Relaxed surfaces of Ta5Si3 (I4/mcm)

Miller indices refer to the conventional cell with roughly a = 6.5 Å, c = 11.9 Å. A slab's termination, or an adsorbate's site, needn't be the most stable one. Unless it was free, the lattice is the bulk crystal's, which may come from another functional.

A (112) slab (18 Si and 30 Ta atoms), relaxed in r2SCAN with the first 16 atoms held:
48
Lattice="7.513 0 0 0 9.2324 0 0 0 24.993" pbc="T T F"
Si 0.683 6.924 11.092
Ta 2.82 5.4 11.24
Ta 2.82 8.448 11.24
Ta 5.63 6.924 11.496
Ta 0 0 11.969
Ta 0 4.616 11.969
Ta 1.883 2.308 12.442
Ta 4.693 0.784 12.698
Ta 4.693 3.832 12.698
Si 6.83 2.308 12.846
Ta 0.92 6.924 13.679
Si 2.338 0 13.79
Si 2.338 4.616 13.79
Si 6.095 5.728 13.79
Si 6.095 8.121 13.79
Ta 3.757 6.924 13.901
Si 3.414 2.308 7.202
Ta 5.639 0.953 7.831
Ta 5.639 3.663 7.831
Ta 0.754 2.308 7.922
Ta 2.917 0.048 8.364
Ta 2.917 4.568 8.364
Si 2.063 6.924 8.837
Ta 4.717 6.924 8.866
Ta 7.452 5.349 9.165
Ta 7.452 8.5 9.165
Ta 3.73 2.308 10.002
Si 1.426 1.107 10.122
Si 1.426 3.509 10.122
Si 5.125 4.624 10.173
Si 5.125 9.224 10.173
Ta 6.583 2.308 10.296
Si 5.334 2.308 14.678
Ta 0.011 0.803 14.803
Ta 0.011 3.813 14.803
Ta 2.801 2.308 15.138
Ta 4.708 4.636 15.714
Ta 4.708 9.213 15.714
Ta 6.632 6.924 16.075
Ta 1.871 5.361 16.299
Ta 1.871 8.488 16.299
Si 3.921 6.924 16.652
Ta 5.589 2.308 17.109
Ta 0.925 2.308 17.237
Si 6.991 0.064 17.282
Si 6.991 4.553 17.282
Si 3.247 1.124 17.56
Si 3.247 3.492 17.56

A (213) slab (30 Si and 50 Ta atoms), relaxed in r2SCAN with the first 26 atoms held:
80
Lattice="7.513 0 0 2.8363 14.3195 0 0 0 26.0539" pbc="T T F"
Ta 7.513 13.393 10.972
Ta 2.793 1.426 11.102
Ta 3.757 6.205 11.08
Ta 7.497 2.965 11.242
Si 6.83 10.938 11.233
Si 6.095 7.391 11.277
Ta 4.693 12.45 11.478
Si 2.338 8.466 11.559
Ta 4.677 3.538 12.146
Si 9.851 12.93 12.733
Ta 7.497 8.946 12.814
Si 6.095 14.005 13.016
Ta 1.857 4.111 13.051
Si 5.36 10.458 13.059
Ta 5.597 0.871 13.213
Ta 6.56 5.65 13.191
Ta 4.677 8.002 13.32
Ta 0.92 0.814 13.428
Ta 2.793 10.355 13.45
Si 3.259 2 13.625
Si 3.994 5.547 13.582
Ta 7.497 11.894 13.59
Ta 1.857 7.059 13.826
Si 7.015 3.075 13.908
Ta 4.677 12.467 14.495
Si 7.015 7.539 15.082
Ta 3.095 14.266 7.61
Si 8.197 6.935 8.132
Si 5.178 9.408 8.178
Si 8.904 10.44 8.156
Ta 2.807 5.498 8.404
Ta 4.598 0.571 8.522
Si 6.757 2.071 8.48
Ta 1.904 2.134 8.631
Si 8.886 12.768 8.62
Ta 7.62 4.486 8.676
Ta 5.523 6.855 8.802
Ta 3.728 11.582 8.762
Ta 2.777 8.373 8.945
Ta 6.587 11.577 8.877
Si 5.137 13.814 9.147
Ta 4.623 3.499 9.247
Ta 7.451 8.931 9.687
Ta 7.49 0.005 10.379
Si 2.305 4.006 10.441
Si 6.11 5.079 10.624
Si 5.419 1.539 10.7
Ta 8.422 6.291 10.816
Ta 4.647 9.504 10.774
Ta 9.364 11.067 10.814
Ta 4.674 3.558 15.144
Si 2.518 5.103 15.38
Si 3.241 8.612 15.376
Ta 9.36 13.056 15.442
Ta 3.747 0.266 15.53
Ta 5.596 9.796 15.556
Ta 1.843 2.619 15.708
Ta 7.503 4.95 15.826
Ta 8.438 9.72 15.822
Si 1.102 0.157 15.939
Ta 4.706 6.509 15.862
Si 3.236 10.93 16.025
Si 7.026 11.995 16.175
Ta 6.549 1.73 16.317
Ta 1.896 7.075 16.97
Ta 4.727 12.516 17.386
Si 4.249 2.201 17.523
Ta 6.574 7.625 17.707
Ta 2.768 4.421 17.75
Ta 5.632 4.485 17.814
Ta 3.832 9.154 17.844
Si 7.953 3.179 18.035
Ta 9.237 11.559 17.988
Ta 7.386 13.801 17.991
Si 10.04 14.021 18.04
Ta 2.013 1.106 18.08
Ta 6.548 10.511 18.23
Si 7.953 5.521 18.463
Si 4.169 6.602 18.453
Si 8.669 9.085 18.508

A (110) slab (36 Si and 60 Ta atoms), relaxed in r2SCAN with the first 38 atoms held:
96
Lattice="7.513 0 0 3.6808 14.5683 0 0 0 28.7486" pbc="T T F"
Si 6.095 1.821 11.739
Si 7.935 9.105 11.739
Ta 1.857 4.371 12.066
Ta 4.66 6.555 12.066
Ta 3.697 11.656 12.066
Ta 6.501 13.839 12.066
Ta 0 0 12.85
Si 2.338 1.821 12.85
Ta 4.677 3.642 12.85
Si 7.015 5.463 12.85
Ta 1.84 7.284 12.85
Si 4.179 9.105 12.85
Ta 6.517 10.926 12.85
Si 8.856 12.747 12.85
Ta 4.693 0.729 13.634
Ta 7.497 2.913 13.634
Ta 6.534 8.013 13.634
Ta 9.337 10.197 13.634
Si 3.259 5.463 13.962
Si 5.099 12.747 13.962
Ta 1.883 0.473 15.158
Si 6.83 0.877 15.158
Si 5.36 2.765 15.158
Ta 2.793 3.169 15.158
Ta 5.597 5.352 15.158
Ta 8.433 5.574 15.158
Ta 3.724 7.757 15.158
Si 8.671 8.161 15.158
Si 7.2 10.049 15.158
Ta 4.634 10.453 15.158
Ta 7.437 12.636 15.158
Ta 10.274 12.858 15.158
Si 3.259 5.463 16.355
Si 5.099 12.747 16.355
Ta 4.693 0.729 16.682
Ta 7.497 2.913 16.682
Ta 6.534 8.013 16.682
Ta 9.337 10.197 16.682
Ta 7.469 2.893 7.809
Ta 9.309 10.178 7.809
Si 2.292 1.821 8.237
Si 7.001 5.418 8.239
Si 4.132 9.105 8.237
Si 8.841 12.702 8.239
Ta 0.159 0.013 8.256
Ta 4.726 3.792 8.255
Ta 2 7.298 8.256
Ta 6.567 11.076 8.255
Si 5.817 1.605 9.085
Ta 1.847 4.365 9.127
Si 7.658 8.889 9.085
Ta 3.687 11.649 9.127
Ta 4.778 6.648 9.159
Ta 6.618 13.932 9.159
Si 4.035 4.538 10.526
Si 2.553 6.444 10.527
Si 5.876 11.822 10.526
Si 4.393 13.728 10.527
Ta 0.873 1.738 10.56
Ta 3.75 1.969 10.562
Ta 6.574 4.063 10.561
Ta 7.505 6.795 10.562
Ta 2.713 9.022 10.56
Ta 5.59 9.253 10.562
Ta 8.415 11.347 10.561
Ta 9.345 14.079 10.562
Si 2.337 1.814 17.441
Si 7.008 5.464 17.441
Si 4.178 9.098 17.441
Si 8.848 12.748 17.441
Ta 4.662 3.657 17.495
Ta 1.852 7.266 17.495
Ta 6.502 10.941 17.495
Ta 3.692 14.55 17.495
Ta 1.872 4.384 18.245
Ta 3.712 11.668 18.245
Ta 4.665 6.558 18.367
Ta 6.506 13.843 18.367
Si 6.066 1.799 18.58
Si 7.907 9.083 18.58
Ta 0.881 1.687 19.614
Ta 6.531 4.082 19.613
Ta 2.722 8.972 19.614
Ta 8.372 11.367 19.613
Ta 3.742 2.007 19.652
Ta 7.538 6.778 19.651
Ta 5.582 9.291 19.652
Ta 9.379 14.062 19.651
Si 3.981 4.542 20.04
Si 2.541 6.388 20.04
Si 5.822 11.826 20.04
Si 4.382 13.672 20.04
Ta 1.512 4.098 20.871
Ta 3.352 11.382 20.871
Si 6.076 1.806 20.959
Si 7.916 9.09 20.959

A (310) slab (30 Si and 50 Ta atoms), relaxed in r2SCAN:
80
Lattice="11.8552 0 0 -5.9276 10.3221 0 0 0 24.1518" pbc="T T F"
Si 0 2.034 7.335
Si 5.928 0.485 7.713
Si 0 5.678 7.699
Ta 4.161 2.359 7.846
Ta 7.694 2.359 7.846
Ta 3.793 5.734 7.898
Ta 8.062 5.734 7.898
Si 5.928 4.168 7.98
Ta 0 8.196 7.969
Si -3.145 8.327 7.956
Si 3.145 8.327 7.956
Ta 5.928 8.264 7.957
Ta 1.691 0.429 8.402
Ta 10.164 0.429 8.402
Ta -1.744 3.682 8.404
Ta 1.744 3.682 8.404
Si 5.928 6.2 9.393
Ta -1.767 9.954 9.576
Ta 1.767 9.954 9.576
Ta -1.773 6.544 9.653
Ta 1.773 6.544 9.653
Ta 5.928 2.085 9.934
Si 0 4.672 9.997
Si 5.928 9.783 9.982
Ta 0 2.074 10.053
Si 2.965 2.056 10.08
Si 8.89 2.056 10.08
Ta 4.179 4.498 10.321
Ta 7.676 4.498 10.321
Ta -4.188 7.907 10.41
Ta 4.188 7.907 10.41
Si 0 8.224 10.47
Si 5.928 0.039 11.509
Ta 1.759 0.334 11.712
Ta 10.096 0.334 11.712
Ta -1.755 3.785 11.756
Ta 1.755 3.785 11.756
Si 5.928 3.621 12.002
Si -2.962 6.193 12.076
Ta 0 6.193 12.076
Si 2.962 6.193 12.076
Ta 5.928 6.193 12.076
Si 5.928 8.766 12.15
Ta 4.168 1.73 12.44
Ta 7.687 1.73 12.44
Ta -1.755 8.601 12.396
Ta 1.755 8.601 12.396
Si 0 2.025 12.643
Si 0 4.162 13.682
Ta 4.188 4.479 13.742
Ta 7.667 4.479 13.742
Ta -4.179 7.889 13.83
Ta 4.179 7.889 13.83
Si 2.963 0.008 14.072
Si 8.893 0.008 14.072
Ta 0 10.313 14.099
Si 5.928 2.604 14.17
Si 0 7.715 14.155
Ta 5.928 10.302 14.218
Ta -1.773 5.843 14.499
Ta 1.773 5.843 14.499
Ta 1.767 2.433 14.576
Ta 10.088 2.433 14.576
Si 5.928 6.187 14.759
Ta 4.237 1.636 15.75
Ta 7.618 1.636 15.75
Ta -1.744 8.705 15.748
Ta 1.744 8.705 15.748
Si 3.145 4.06 16.196
Ta 5.928 4.123 16.195
Si 8.71 4.06 16.196
Ta 0 4.191 16.183
Si 5.928 8.219 16.172
Ta -3.793 6.652 16.254
Ta 3.793 6.652 16.254
Ta -4.161 10.027 16.306
Ta 4.161 10.027 16.306
Si 0 1.58 16.439
Si 0 6.709 16.453
Si 5.928 0.03 16.816

A (102) slab (30 Si and 50 Ta atoms), relaxed in r2SCAN:
80
Lattice="6.5283 0 0 0 17.6358 0 0 0 24.8588" pbc="T T F"
Si 0.963 2.208 7.285
Si 5.565 11.026 7.285
Ta 5.252 8.285 7.671
Ta 1.276 17.102 7.671
Ta 3.308 1.646 8.123
Ta 2.214 4.352 8.059
Si 0.003 5.994 8.063
Ta 3.22 10.464 8.123
Ta 4.314 13.169 8.059
Si 6.526 14.812 8.063
Si 5.737 0.951 8.239
Si 0.791 9.769 8.239
Ta 2.14 7.577 8.288
Ta 4.388 16.395 8.288
Ta 5.564 3.521 8.733
Ta 0.964 12.339 8.733
Ta 4.299 5.958 9.612
Ta 2.23 14.776 9.612
Si 4.009 8.636 9.733
Si 2.519 17.454 9.733
Ta 1.101 1.951 10.042
Ta 5.427 10.769 10.042
Si 3.328 3.51 10.24
Ta 6.485 7.983 10.164
Si 3.201 12.328 10.24
Ta 0.043 16.801 10.164
Ta 1.104 5.079 10.409
Ta 5.425 13.896 10.409
Ta 4.465 1.139 10.769
Si 2.371 7.328 10.816
Ta 2.063 9.957 10.769
Si 4.157 16.146 10.816
Si 5.673 6.175 11.825
Si 0.856 14.992 11.825
Ta 5.48 3.551 11.855
Ta 1.048 12.369 11.855
Ta 4.305 8.367 12.284
Ta 2.224 17.185 12.284
Si 0.064 1.144 12.429
Ta 3.264 5.553 12.429
Si 6.464 9.962 12.429
Ta 3.264 14.371 12.429
Ta 2.224 2.739 12.575
Ta 4.305 11.557 12.575
Si 0.856 4.931 13.033
Ta 1.048 7.555 13.003
Si 5.673 13.749 13.033
Ta 5.48 16.373 13.003
Si 4.157 3.778 14.043
Si 2.371 12.595 14.043
Ta 4.465 1.149 14.09
Ta 2.063 9.967 14.09
Ta 5.425 6.027 14.45
Ta 1.104 14.845 14.45
Si 3.201 7.595 14.618
Si 3.328 16.413 14.618
Ta 0.043 3.123 14.694
Ta 6.485 11.941 14.694
Ta 1.101 0.336 14.817
Ta 5.427 9.154 14.817
Si 2.519 2.47 15.126
Si 4.009 11.288 15.126
Ta 2.23 5.148 15.247
Ta 4.299 13.966 15.247
Ta 0.964 7.585 16.126
Ta 5.564 16.403 16.126
Si 5.737 1.337 16.62
Ta 4.388 3.528 16.571
Si 0.791 10.154 16.62
Ta 2.14 12.346 16.571
Ta 3.308 0.642 16.736
Ta 3.22 9.46 16.736
Si 6.526 5.112 16.796
Ta 4.314 6.754 16.8
Si 0.003 13.93 16.796
Ta 2.214 15.572 16.8
Ta 1.276 2.821 17.188
Ta 5.252 11.639 17.188
Si 0.963 0.08 17.574
Si 5.565 8.898 17.574

A (114) slab (30 Si and 50 Ta atoms), relaxed in r2SCAN with the first 26 atoms held:
80
Lattice="9.2324 0 0 4.6162 10.9715 0 0 0 27.1946" pbc="T T F"
Ta 10.016 9.989 11.439
Ta 13.065 9.989 11.439
Ta 2.308 2.902 11.766
Si 6.924 6.152 11.792
Ta 6.924 8.707 12.263
Si 3.505 5.145 12.438
Si 10.344 5.145 12.438
Ta 6.924 1.583 12.613
Si 6.924 4.138 13.085
Ta 11.54 7.387 13.11
Ta 0.784 0.3 13.437
Ta 3.832 0.3 13.437
Ta 4.616 3.203 13.685
Ta 9.232 3.203 13.685
Si 4.616 8.688 13.685
Si 9.232 8.688 13.685
Ta 5.4 6.105 13.933
Ta 8.448 6.105 13.933
Si 2.308 2.267 14.286
Ta 11.54 9.989 14.26
Ta 2.308 4.822 14.757
Si 5.728 1.26 14.932
Si 8.121 1.26 14.932
Ta 6.924 8.67 15.107
Si 2.308 0.253 15.579
Ta 6.924 3.503 15.604
Si 5.744 1.912 7.388
Si 8.105 1.912 7.388
Ta 6.924 9.462 7.809
Si 2.308 1.093 7.929
Ta 6.924 3.983 8.447
Ta 3.975 8.009 8.602
Ta 9.874 8.009 8.602
Ta 0.064 0.036 8.697
Ta 4.552 0.036 8.697
Si 4.687 5.482 8.766
Si 9.161 5.482 8.766
Si 11.54 9.997 8.846
Ta 3.879 2.88 9.004
Ta 9.969 2.88 9.004
Ta 6.924 6.8 9.341
Ta 6.924 1.516 9.809
Ta 2.308 5.358 9.988
Si 5.734 9.065 9.984
Si 8.114 9.065 9.984
Si 11.54 8.059 10.54
Ta 2.308 0.318 10.607
Ta 5.406 4.134 10.99
Ta 8.442 4.134 10.99
Si 4.616 1.57 11.186
Si 9.233 1.57 11.186
Ta 4.612 7.081 11.181
Ta 9.237 7.081 11.181
Ta 3.801 7.395 15.958
Ta 10.047 7.395 15.958
Si 4.605 4.842 16.177
Si 9.243 4.842 16.177
Ta 4.613 10.297 16.186
Ta 9.236 10.297 16.186
Ta 3.82 2.278 16.4
Ta 10.029 2.278 16.4
Ta 6.924 6.091 16.789
Si 11.54 9.341 16.837
Ta 6.924 1.062 17.397
Si 5.733 8.322 17.395
Si 8.115 8.322 17.395
Ta 2.308 4.926 17.58
Ta 6.924 10.636 18.038
Ta 5.403 3.534 18.31
Ta 8.446 3.534 18.31
Ta 4.675 6.343 18.627
Ta 9.174 6.343 18.627
Si 11.54 7.374 18.643
Si 4.546 0.986 18.689
Si 9.302 0.986 18.689
Ta 2.308 2.478 18.8
Ta 3.969 9.396 18.762
Ta 9.88 9.396 18.762
Si 6.924 5.29 19.468
Ta 6.924 7.886 19.556

A (211) slab (24 Si and 40 Ta atoms), relaxed in r2SCAN with the first 25 atoms held:
64
Lattice="7.513 0 0 -0.9959 11.8613 0 0 0 26.0552" pbc="T T F"
Si 6.095 1.245 11.125
Si -0.313 10.155 11.177
Ta 4.634 10.527 11.334
Si 7.015 5.032 11.518
Ta 1.857 3.722 11.815
Ta 6.534 7.687 11.789
Ta 0.92 0.677 12.184
Ta 1.84 6.71 12.227
Ta 3.757 0.881 12.27
Ta 1.824 9.698 12.638
Ta 4.66 5.733 12.665
Si 4.179 8.387 12.936
Ta 6.56 2.893 13.12
Si 6.095 0.313 13.329
Si 3.994 3.264 13.277
Ta 6.517 10.065 13.644
Si 2.523 5.004 14.012
Si 0.422 7.955 13.959
Ta -0.043 5.376 14.169
Si 1.342 11.742 14.353
Ta 1.857 2.535 14.623
Ta 3.697 10.432 14.65
Ta 2.761 7.387 15.019
Ta 4.677 1.558 15.062
Ta 5.597 7.591 15.105
Si 6.807 1.689 7.448
Si 0.327 10.472 7.515
Ta 1.761 1.167 7.727
Si 3.145 6.319 8.143
Ta 2.076 8.677 8.054
Si 5.384 3.488 8.156
Ta 2.814 3.692 8.683
Si 4.183 10.234 8.735
Ta 4.666 1.091 9.039
Ta 6.481 8.807 9.08
Ta 6.45 11.798 9.328
Ta 5.589 5.781 9.423
Ta 0.911 6.041 9.543
Ta 0.01 3.067 9.693
Ta 1.827 10.868 9.819
Si 2.291 1.638 10.164
Ta 3.728 8.03 10.279
Si 1.167 8.418 10.4
Si 3.261 5.484 10.451
Ta 4.697 3.37 10.79
Ta -0.046 0.547 15.461
Ta 4.681 4.559 15.466
Si 7.024 3.238 15.657
Ta 0.851 9.602 15.891
Si 0.374 7 16.121
Si 5.788 9.984 16.201
Ta 1.874 4.907 16.542
Ta 2.765 0.186 16.926
Si 3.283 2.781 16.992
Si 4.334 11.751 17.124
Ta 3.522 9.212 17.235
Si 4.24 6.59 17.305
Ta 6.673 5.201 17.371
Ta 5.708 2.37 17.649
Ta 0.865 2.368 17.656
Ta 6.511 8.225 17.886
Ta 1.72 7.307 18.106
Ta -0.734 11.499 18.073
Si 1.201 9.81 18.545

A (111) slab (30 Si and 50 Ta atoms), relaxed in r2SCAN with the first 29 atoms held:
80
Lattice="9.2324 0 0 -4.6162 12.7222 0 0 0 25.0951" pbc="T T F"
Ta -2.308 9.139 11.021
Si 5.728 0.837 11.107
Si 8.121 0.837 11.107
Ta 0 7.199 11.107
Ta 4.616 7.199 11.107
Ta 2.308 5.259 11.193
Ta 0.784 2.493 11.752
Ta 3.832 2.493 11.752
Ta 2.308 11.351 11.883
Si -2.308 6.795 12.143
Si 2.308 0.403 12.222
Si 0 9.96 12.182
Si 4.616 9.96 12.182
Ta 2.308 8.57 12.482
Ta -0.784 4.705 12.613
Ta 5.4 4.705 12.613
Ta 6.924 1.94 13.172
Ta 0 0 13.258
Ta 4.616 0 13.258
Si 1.111 6.361 13.258
Si 3.505 6.361 13.258
Ta -2.308 10.782 13.344
Ta -0.784 8.017 13.902
Ta 5.4 8.017 13.902
Ta 2.308 4.152 14.033
Si 0 2.762 14.333
Si 4.616 2.762 14.333
Si 2.308 12.319 14.293
Si 6.924 5.927 14.373
Si 6.924 1.947 7.684
Ta 2.308 0.374 7.81
Ta -0.856 4.034 7.755
Ta 5.472 4.034 7.755
Si 2.308 8.377 7.812
Si -0.085 11.779 7.992
Si 4.701 11.779 7.992
Ta 0.78 6.304 8.529
Ta 3.836 6.304 8.529
Ta -2.308 10.383 8.514
Si -1.131 8.021 8.749
Si 5.747 8.021 8.749
Ta 2.308 3.708 8.824
Ta -0.014 1.653 8.908
Ta 4.63 1.653 8.908
Ta 2.308 12.358 9.099
Ta 0.705 9.682 9.518
Ta 3.912 9.682 9.518
Ta 6.924 5.797 9.633
Si 2.308 1.37 10.018
Si 0.007 4.401 10.105
Si 4.609 4.401 10.105
Si 2.308 7.662 10.069
Ta 6.924 3.005 10.296
Ta -3.811 11.922 10.545
Ta -0.805 11.922 10.545
Ta 2.308 1.384 14.615
Ta 0.809 10.244 14.796
Ta 3.807 10.244 14.796
Ta 2.308 7.496 15.273
Si -3.508 11.875 15.426
Si -1.108 11.875 15.426
Ta 6.924 3.51 15.535
Ta 0.009 5.567 15.498
Ta 4.607 5.567 15.498
Ta 5.35 0.832 15.934
Ta 8.499 0.832 15.934
Ta -2.308 9.638 16.049
Si 2.308 5.144 16.606
Si -0.045 8.286 16.562
Si 4.661 8.286 16.562
Ta -2.308 6.77 16.668
Ta 0.849 3.022 16.776
Ta 3.767 3.022 16.776
Si 2.308 11.743 16.927
Ta 2.308 0.481 17.296
Ta 2.308 9.272 17.338
Ta -0.083 10.887 17.47
Ta 4.699 10.887 17.47
Si -1.11 4.537 17.68
Si 5.726 4.537 17.68

A (213) slab (60 Si and 100 Ta atoms), relaxed in r2SCAN:
160
Lattice="14.5977 0 0 -2.9195 14.7397 0 0 0 26.641" pbc="T T F"
Ta 11.668 14.443 7.618
Si 6.931 0.676 8.128
Si 5.465 8.049 8.126
Si 10.501 0.669 8.162
Si 8.76 4.114 8.198
Si 9.098 8.025 8.178
Si 7.324 11.496 8.186
Ta 4.47 5.695 8.411
Ta 3.024 13.048 8.405
Si 1.877 1.14 8.459
Ta -0.016 2.962 8.511
Ta -1.469 10.451 8.537
Si 12.781 1.135 8.593
Ta 1.092 5.874 8.645
Ta 2.928 8.129 8.65
Si 0.352 8.427 8.594
Si 11.394 8.49 8.613
Ta 4.414 0.749 8.668
Ta -0.472 13.275 8.651
Ta 6.332 3.29 8.799
Ta 10.57 5.954 8.826
Ta 4.875 10.659 8.787
Ta 9.156 13.34 8.776
Ta 11.156 3.165 8.899
Ta 7.298 6.28 8.944
Ta 9.734 10.524 8.886
Ta 5.829 13.644 8.944
Si 13.091 5.009 9.115
Ta 2.863 3.525 9.245
Ta 1.407 10.867 9.248
Si 11.605 12.396 9.199
Ta 8.739 1.792 9.694
Ta 7.294 9.172 9.661
Ta 13.091 7.388 10.309
Ta 14.585 0.032 10.373
Si 1.46 13.236 10.445
Si 2.928 5.873 10.473
Si 4.704 2.358 10.611
Si 3.248 9.726 10.61
Si 1.098 2.362 10.682
Si -0.372 9.725 10.685
Ta 6.339 0.328 10.811
Ta 11.214 0.349 10.815
Ta 8.758 4.669 10.79
Ta 4.885 7.697 10.81
Ta 9.75 7.708 10.816
Ta 7.3 12.044 10.788
Ta 13.129 2.609 10.916
Ta 11.671 9.964 10.941
Ta 0.474 4.927 11.105
Ta 5.365 4.899 11.082
Ta -0.989 12.294 11.136
Ta 3.916 12.273 11.075
Ta 2.888 0.575 11.201
Ta 1.426 7.944 11.199
Si 6.973 2.824 11.266
Si 10.561 2.795 11.272
Si 5.519 10.191 11.251
Si 9.101 10.166 11.259
Ta 11.662 5.209 11.492
Ta 10.202 12.567 11.515
Si 7.304 6.764 11.564
Si 5.85 14.141 11.559
Ta 2.919 3.439 12.148
Ta 1.456 10.815 12.144
Si 13.148 0.233 12.726
Si 11.697 7.605 12.711
Ta 8.753 1.771 12.81
Ta 7.293 9.141 12.802
Si 13.458 4.109 12.999
Si 12.007 11.478 13.022
Si 9.849 4.159 13.082
Ta 2.929 6.349 13.069
Si 8.385 11.524 13.079
Ta 1.473 13.717 13.055
Ta 0.489 2.046 13.179
Ta 5.352 2.011 13.173
Ta -0.969 9.415 13.196
Ta 3.889 9.379 13.17
Ta 7.298 4.342 13.324
Ta 5.84 11.702 13.317
Ta -0.491 6.63 13.445
Ta 9.248 6.665 13.471
Ta -1.948 13.999 13.462
Ta 7.786 14.033 13.468
Ta 11.665 2.327 13.586
Si 4.753 4.52 13.562
Si 1.131 4.566 13.619
Ta 10.209 9.696 13.572
Si -0.32 11.935 13.642
Si 3.289 11.885 13.559
Ta 5.845 6.903 13.839
Ta 4.384 14.273 13.831
Si 2.91 1.071 13.915
Si 1.441 8.44 13.93
Ta 11.682 5.229 14.497
Ta 10.219 12.605 14.493
Si 7.288 1.903 15.082
Ta 2.936 3.477 15.126
Si 5.833 9.28 15.077
Ta 1.476 10.835 15.149
Ta 13.17 0.73 15.44
Si 4.037 5.878 15.382
Si 7.619 5.853 15.39
Ta 11.712 8.1 15.442
Si 2.577 13.249 15.369
Si 6.165 13.221 15.375
Ta -0.471 3.75 15.505
Ta -1.934 11.117 15.536
Ta 9.222 3.771 15.566
Ta 7.773 11.145 15.559
Ta 1.467 6.08 15.7
Ta 0.009 13.435 15.725
Ta 4.844 0.955 15.826
Ta 9.719 0.977 15.83
Ta 3.388 8.336 15.825
Ta 8.253 8.347 15.831
Ta 5.837 4 15.853
Ta 4.38 11.375 15.851
Si -1.087 6.319 15.956
Si 9.89 6.318 16.031
Si -2.558 13.682 15.959
Si 8.434 13.686 16.03
Si 11.677 2.808 16.196
Si 10.21 10.171 16.168
Ta 1.473 1.272 16.268
Ta 0.047 8.656 16.332
Ta 4.399 14.252 16.947
Ta 5.844 6.872 16.98
Si 1.533 3.648 17.442
Ta 11.731 5.177 17.393
Ta 10.274 12.519 17.396
Si 0.047 11.036 17.526
Ta 7.309 2.4 17.697
Ta 5.84 9.764 17.697
Ta 1.981 12.88 17.742
Ta 3.404 5.52 17.755
Ta 2.568 10.09 17.815
Ta 6.806 12.754 17.842
Ta 3.982 2.704 17.865
Ta 8.263 5.385 17.854
Si 3.276 0.169 18.048
Ta 11.644 0.556 17.973
Ta 13.61 2.769 17.99
Si 1.744 7.554 18.027
Si 12.786 7.617 18.047
Ta 10.21 7.915 17.991
Ta 12.046 10.17 17.996
Ta 0.01 5.593 18.103
Ta -1.443 13.082 18.13
Si 14.181 0.165 18.182
Ta 10.114 2.996 18.236
Ta 8.668 10.349 18.23
Si 4.378 11.93 18.443
Si 5.557 0.635 18.479
Si 9.127 0.628 18.513
Si 5.814 4.548 18.455
Si 4.04 8.019 18.463
Si 7.673 7.995 18.515
Ta 1.47 1.601 19.023
